Relaxed surfaces of Ba2AlNbO6 (P63mc)

Miller indices refer to the conventional cell with roughly a = 5.7 Å, c = 9.5 Å. A slab's termination, or an adsorbate's site, needn't be the most stable one. Unless it was free, the lattice is the bulk crystal's, which may come from another functional.

A (11-20) slab (8 Al, 16 Ba, 8 Nb and 48 O atoms), relaxed in r2SCAN:
80
Lattice="9.4457 0 0 0 9.9586 0 0 0 27.3626" pbc="T T F"
O 7.178 5.922 7.906
O 4.808 2.107 8.117
O 0.392 7.55 8.181
O 4.597 7.408 8.287
O 1.943 2.502 8.657
Al 5.69 6.233 8.861
O 4.636 4.74 9.067
Nb 8.417 6.818 9.086
Ba 5.158 9.61 9.137
Nb 3.745 3.063 9.222
O 7.48 8.456 9.222
Ba 7.128 3.471 9.328
Ba 0.234 9.905 9.348
O 9.402 4.906 9.391
Ba 2.458 6.662 9.463
Al 0.98 3.541 9.735
O 6.726 5.975 10.365
O 2.372 4.125 10.609
O 9.379 2.462 10.69
O 4.471 2.343 10.803
O 6.877 0.937 10.918
O 9.311 7.421 10.937
O 2.171 9.139 10.915
O 4.554 7.58 11.029
O 6.885 3.187 12.065
Ba 4.821 5.076 12.131
Ba 6.994 8.248 12.095
Al 5.552 1.706 12.203
Nb 8.191 1.672 12.223
Al 0.853 8.33 12.232
O 9.243 9.954 12.18
Ba 0.029 5.109 12.285
O 2.178 6.922 12.316
Nb 3.536 8.435 12.326
O 4.566 0.144 12.366
Ba 2.233 1.711 12.366
O 6.896 1.021 13.52
O 4.563 2.632 13.523
O 2.037 9.158 13.517
O 9.259 2.56 13.64
O 9.259 7.539 13.722
O 2.037 4.179 13.846
O 6.896 6 13.842
O 4.563 7.612 13.84
O 2.178 1.943 15.046
Nb 3.536 3.456 15.036
O 4.566 5.124 14.997
Ba 2.233 6.69 14.996
Ba 0.029 0.13 15.078
Al 0.853 3.35 15.13
Nb 8.191 6.651 15.139
Ba 4.821 0.097 15.231
O 9.243 4.975 15.182
Al 5.552 6.685 15.16
Ba 6.994 3.268 15.268
O 6.885 8.166 15.298
O 4.554 2.601 16.333
O 9.311 2.441 16.426
O 2.171 4.159 16.447
O 6.877 5.916 16.445
O 4.471 7.322 16.559
O 9.379 7.441 16.673
O 2.372 9.105 16.754
O 6.726 0.996 16.998
Al 0.98 8.521 17.628
Ba 2.458 1.682 17.899
Ba 0.234 4.926 18.014
Ba 7.128 8.451 18.035
O 9.402 9.885 17.971
O 7.48 3.476 18.141
Nb 3.745 8.042 18.141
Ba 5.158 4.63 18.226
Nb 8.417 1.839 18.277
O 4.636 9.72 18.295
Al 5.69 1.254 18.502
O 1.943 7.482 18.705
O 4.597 2.429 19.076
O 0.392 2.571 19.182
O 4.808 7.087 19.245
O 7.178 0.943 19.457

A (11-20) slab (8 Al, 16 Ba, 8 Nb and 48 O atoms), relaxed in r2SCAN with the first 32 atoms held:
80
Lattice="9.4457 0 0 0 9.9586 0 0 0 27.1726" pbc="T T F"
Ba 0.248 0 12.244
Ba 4.97 0 12.244
O 2.315 1.843 12.244
Al 0.995 3.32 12.244
Nb 3.642 3.32 12.244
Ba 7.111 3.32 12.244
O 9.443 4.943 12.244
O 4.72 5.016 12.244
Ba 2.388 6.639 12.244
Al 5.717 6.639 12.244
Nb 8.364 6.639 12.244
O 7.037 8.116 12.244
O 2.315 4.058 13.523
O 7.037 5.901 13.523
O 9.443 2.508 13.65
O 4.72 7.451 13.65
O 4.72 2.471 13.713
O 9.443 7.487 13.713
O 7.037 0.921 13.84
O 2.315 9.037 13.84
O 4.72 0.037 15.119
Ba 2.388 1.66 15.119
Al 5.717 1.66 15.119
Nb 8.364 1.66 15.119
O 7.037 3.137 15.119
Ba 0.248 4.979 15.119
Ba 4.97 4.979 15.119
O 2.315 6.822 15.119
Al 0.995 8.299 15.119
Nb 3.642 8.299 15.119
Ba 7.111 8.299 15.119
O 9.443 9.922 15.119
O 0.315 2.636 8.225
O 5.038 7.323 8.225
O 7.024 1.04 8.319
O 2.301 8.918 8.319
O 4.693 2.506 8.395
O 9.416 7.453 8.395
Ba 2.448 1.486 9.213
Ba 5.12 4.86 9.185
Ba 0.397 5.098 9.185
Ba 7.171 8.472 9.213
Nb 8.462 1.933 9.311
Nb 3.739 8.026 9.311
Al 5.646 1.446 9.451
O 7.413 3.49 9.509
O 2.69 6.468 9.509
Al 0.923 8.513 9.451
O 9.407 0.085 9.581
O 4.684 9.874 9.581
O 6.923 1.037 10.754
O 2.201 8.921 10.754
O 4.747 2.458 10.926
O 0.024 7.5 10.926
O 2.317 4.031 10.994
O 7.04 5.928 10.994
O 9.404 2.447 11.053
O 4.681 7.512 11.053
O 7.066 0.921 16.535
O 2.344 9.037 16.535
O 2.409 4.037 16.643
O 7.132 5.922 16.643
O 4.766 2.451 16.652
O 0.044 7.508 16.652
O 9.394 2.523 16.786
O 4.671 7.435 16.786
Al 1.156 3.415 17.832
Ba 7.123 3.402 17.839
Al 5.879 6.544 17.832
Ba 2.4 6.557 17.839
Ba 0.297 0.009 17.865
Ba 5.02 9.949 17.865
O 2.208 1.911 18.124
Nb 3.691 3.43 18.102
O 0.085 4.919 18.065
O 4.808 5.039 18.065
Nb 8.414 6.528 18.102
O 6.931 8.047 18.124
O 2.363 4.173 19.186
O 7.086 5.786 19.186

A (10-10) slab (6 Al, 12 Ba, 6 Nb and 36 O atoms), relaxed in r2SCAN with the first 24 atoms held:
60
Lattice="5.7496 0 0 0 9.4457 0 0 0 30.8111" pbc="T T F"
Ba 2.875 0.248 12.916
Ba 2.875 4.97 12.916
O 0 9.443 12.879
O 0 4.72 12.952
O 1.279 7.037 13.837
O 4.471 7.037 13.837
Ba 0 2.388 14.576
Al 0 5.717 14.576
Nb 0 8.364 14.576
O 2.875 2.315 14.758
O 1.406 4.72 15.387
O 4.344 4.72 15.387
O 1.469 9.443 15.424
O 4.281 9.443 15.424
O 0 7.037 16.053
Al 2.875 0.995 16.235
Nb 2.875 3.642 16.235
Ba 2.875 7.111 16.235
O 1.596 2.315 16.974
O 4.154 2.315 16.974
Ba 0 0.248 17.895
O 2.875 4.72 17.932
Ba 0 4.97 17.895
O 2.875 9.443 17.859
Ba 0 8.976 8.046
O 2.875 0.186 8.053
O 1.617 7.111 8.963
O 4.133 7.111 8.963
Nb 2.875 8.518 9.562
O 0 2.389 9.697
Ba 2.875 2.443 9.687
Al 2.875 5.954 9.891
O 1.369 0.055 10.437
O 4.38 0.055 10.437
O 1.533 4.766 10.406
O 4.217 4.766 10.406
Nb 0 3.707 11.137
O 2.875 7.151 11.236
Al 0 1.044 11.264
Ba 0 7.12 11.314
O 1.275 2.346 11.923
O 4.475 2.346 11.923
O 1.6 7.069 18.888
O 4.15 7.069 18.888
Ba 2.875 2.398 19.497
Al 2.875 5.766 19.547
O 0 2.428 19.575
Nb 2.875 8.43 19.674
O 1.342 0.043 20.406
O 4.408 0.043 20.406
O 1.506 4.778 20.374
O 4.244 4.778 20.374
Al 0 1.231 20.92
O 2.875 7.111 21.114
Ba 0 7.166 21.124
Nb 0 3.795 21.249
O 1.258 2.389 21.848
O 4.492 2.389 21.848
Ba 2.875 4.254 22.765
O 0 4.909 22.759

A (21-30) slab (12 Al, 24 Ba, 12 Nb and 72 O atoms), relaxed in r2SCAN with the first 50 atoms held:
120
Lattice="9.4457 0 0 0 15.2121 0 0 0 29.0431" pbc="T T F"
O 7.037 6.639 12.15
O 2.315 12.675 12.291
O 2.315 4.83 12.499
O 4.72 3.236 12.612
Ba 0.248 10.866 12.64
Ba 4.97 10.866 12.64
O 9.443 3.284 12.667
O 7.037 1.69 12.78
O 7.037 9.056 12.988
O 2.315 15.092 13.129
Ba 2.388 7.606 13.267
Al 5.717 7.606 13.267
Nb 8.364 7.606 13.267
O 9.443 13.594 13.546
O 9.443 5.94 13.587
O 4.72 6.012 13.574
O 4.72 13.57 13.615
Al 0.995 4.346 13.894
Nb 3.642 4.346 13.894
Ba 7.111 4.346 13.894
O 7.037 12.072 14.032
O 2.315 2.896 14.173
O 2.315 10.263 14.381
Ba 0.248 1.087 14.522
Ba 4.97 1.087 14.522
O 4.72 8.669 14.494
O 9.443 8.717 14.549
O 7.037 7.123 14.662
O 7.037 14.489 14.87
O 2.315 5.313 15.011
Ba 2.388 13.039 15.149
Al 5.717 13.039 15.149
Nb 8.364 13.039 15.149
O 9.443 3.815 15.428
O 4.72 3.791 15.497
O 4.72 11.445 15.456
O 9.443 11.373 15.469
Al 0.995 9.779 15.776
Nb 3.642 9.779 15.776
Ba 7.111 9.779 15.776
O 7.037 2.293 15.914
O 2.315 8.329 16.055
O 2.315 0.483 16.263
Ba 0.248 6.519 16.404
Ba 4.97 6.519 16.404
O 4.72 14.102 16.376
O 9.443 14.149 16.431
O 7.037 12.555 16.544
O 7.037 4.71 16.752
O 2.315 10.746 16.893
O 0.212 12.652 8.139
O 7.057 10.969 8.545
O 2.364 9.234 8.887
Ba 8.952 15.078 8.903
O 4.964 7.523 9.14
Nb 8.53 11.86 9.351
O 7.112 13.32 9.362
Ba 2.432 11.877 9.545
Al 5.96 11.881 9.808
O 0.196 2.778 9.944
O 0.057 10.201 9.892
O 4.773 10.402 9.865
Nb 3.801 8.675 9.981
Ba 7.134 8.855 10.179
O 7.082 1.196 10.279
O 2.238 7.264 10.429
Al 1.226 8.859 10.368
O 2.31 14.608 10.6
O 4.728 12.956 10.725
Ba 0.413 5.445 10.822
Ba 5.03 5.534 10.83
O 0.005 13.035 10.823
O 6.889 3.584 11.04
O 7.108 11.371 11.089
Nb 8.421 2.231 11.251
O 2.386 9.719 11.414
Ba 2.342 2.01 11.537
Al 5.844 2.057 11.566
O 9.414 8.094 11.585
O 9.438 0.519 11.658
O 4.673 0.652 11.674
O 4.713 8.109 11.774
Nb 3.651 14.107 11.936
Al 0.98 14.103 11.978
Ba 7.118 14.09 11.996
Ba 2.395 3.295 17.047
Al 5.703 3.283 17.065
Nb 8.374 3.279 17.107
O 9.435 9.276 17.269
O 9.396 1.521 17.369
O 4.715 1.655 17.385
Al 1.121 0.117 17.478
Ba 7.064 0.163 17.506
O 4.691 9.291 17.459
O 7.108 7.667 17.629
Nb 3.698 15.155 17.793
O 2.385 6.015 17.954
O 2.166 13.801 18.004
O 4.728 4.35 18.22
Ba 0.307 11.851 18.214
Ba 5.136 11.941 18.222
O 0.005 4.429 18.318
O 7.033 2.777 18.443
O 6.961 10.122 18.614
Al 5.949 8.526 18.675
O 2.359 0.977 18.764
Ba 2.411 8.53 18.864
Nb 8.524 8.71 19.062
O 4.919 14.607 19.099
Al 1.237 5.504 19.235
O 0.05 6.983 19.178
O 4.78 7.185 19.151
Ba 7.155 5.508 19.498
O 2.39 4.065 19.681
Nb 3.807 5.525 19.692
O 0.241 9.863 19.903
Ba 4.229 2.307 20.14
O 7.087 8.151 20.156
O 2.334 6.416 20.498
O 4.935 4.733 20.904

A (10-11) slab (12 Al, 24 Ba, 12 Nb and 72 O atoms), relaxed in r2SCAN with the first 48 atoms held:
120
Lattice="11.058 0 0 -2.9895 11.1038 0 0 0 29.0143" pbc="T T F"
O 1.773 0.477 12.321
O 7.302 0.51 12.305
O 6.571 3.225 12.305
O 0.278 6.029 12.321
O 5.807 6.062 12.305
O 5.076 8.777 12.305
Ba 1.256 3.315 12.405
Ba -0.239 8.867 12.405
Ba 8.613 5.296 12.669
Ba 7.119 10.848 12.669
O 9.216 2.481 12.797
O 7.721 8.033 12.797
Al 7.423 1.999 13.488
Al 5.928 7.55 13.488
Al 1.894 0.51 14.222
O 3.022 2.138 14.184
O 2.192 5.22 14.184
Al 0.399 6.062 14.222
O 1.527 7.69 14.184
O 0.697 10.772 14.184
O 0.311 1.54 14.475
O 5.84 1.572 14.459
O -0.453 4.377 14.475
O -1.183 7.092 14.475
O 4.346 7.124 14.459
O -1.947 9.929 14.475
Ba 5.29 4.402 14.608
Ba 3.796 9.953 14.608
Nb 9.684 2.607 14.722
Nb 8.19 8.159 14.722
O 8.551 0.978 14.757
O 7.886 3.448 14.757
O 7.056 6.529 14.757
O 6.391 9 14.757
Nb 4.155 1.119 15.456
Nb 2.661 6.671 15.456
O 2.357 0.635 16.144
O 0.862 6.186 16.144
Ba 1.59 3.405 16.34
Ba 0.095 8.957 16.34
O 9.842 2.65 16.726
O 4.313 2.682 16.71
O 3.582 5.397 16.71
O 2.818 8.234 16.71
O 8.347 8.202 16.726
O 2.087 10.949 16.71
Ba 9.325 5.488 16.81
Ba 7.83 11.04 16.81
Ba 4.382 1.257 8.026
O 3.035 3.758 7.952
O 1.551 9.312 7.984
O 9.635 1.229 8.088
Ba 0.486 3.04 8.15
Ba 2.952 6.773 8.133
Ba -0.815 8.734 8.186
O 1.889 0.648 8.292
O -0.742 5.834 8.316
Al 10.183 0.117 9.263
Al 8.983 5.47 9.445
O -2.619 9.984 9.628
Al 3.399 3.885 9.667
Al 1.901 9.468 9.723
O 5.95 0.001 9.815
O 5.231 3.035 9.777
O 4.469 5.551 9.771
O 3.724 8.571 9.768
O 7.354 5.049 9.883
O 1.063 7.659 10.036
O 1.761 4.936 10.055
Nb 1.749 0.516 10.183
O 2.636 2.237 10.248
Ba 8.138 2.217 10.185
O 0.267 10.347 10.197
O 5.833 10.532 10.175
O -0.049 1.305 10.378
O -1.022 4.349 10.369
Nb 0.223 5.995 10.402
O -1.672 6.931 10.416
Ba 6.764 7.873 10.355
Nb 5.594 4.487 11.033
Nb 4.1 10.059 11.049
O 3.889 4.072 11.745
O 2.355 9.496 11.716
Ba 4.545 1.212 12.04
Ba 3.124 6.809 12.031
O 5.177 10.302 17.032
Ba 7.14 1.9 17.108
O 6.66 4.844 17.078
Ba 5.681 7.476 17.096
Al 4.228 4.091 17.977
Al 2.736 9.634 18.025
O 0.555 1.901 18.645
O -0.151 4.385 18.593
Al 9.977 2.744 18.766
O 2.723 3.725 18.783
O 1.269 9.003 18.778
Nb 6.675 4.734 18.904
O 4.878 5.55 18.945
O -1.133 7.496 18.905
O 4.107 8.712 18.949
Nb 5.23 10.328 18.854
O -1.121 10.499 18.856
O 9.084 0.957 19.007
O 5.549 3.157 18.978
O 8.318 3.704 18.982
O 3.422 11.092 18.977
O 6.91 9.257 19.072
Ba 2.413 6.541 19.161
Al 8.218 8.03 19.38
O 7.467 6.429 19.479
Ba 3.97 1.135 19.602
Nb -0.398 9.197 19.898
Nb 1.218 3.376 20.043
O -0.637 2.907 20.649
Ba 0.157 0.338 20.818
Ba -1.27 5.415 20.763
O -2.11 8.744 20.846
O 1.247 5.054 20.901
O 2.053 2.08 21.062
O 0.395 10.109 21.227
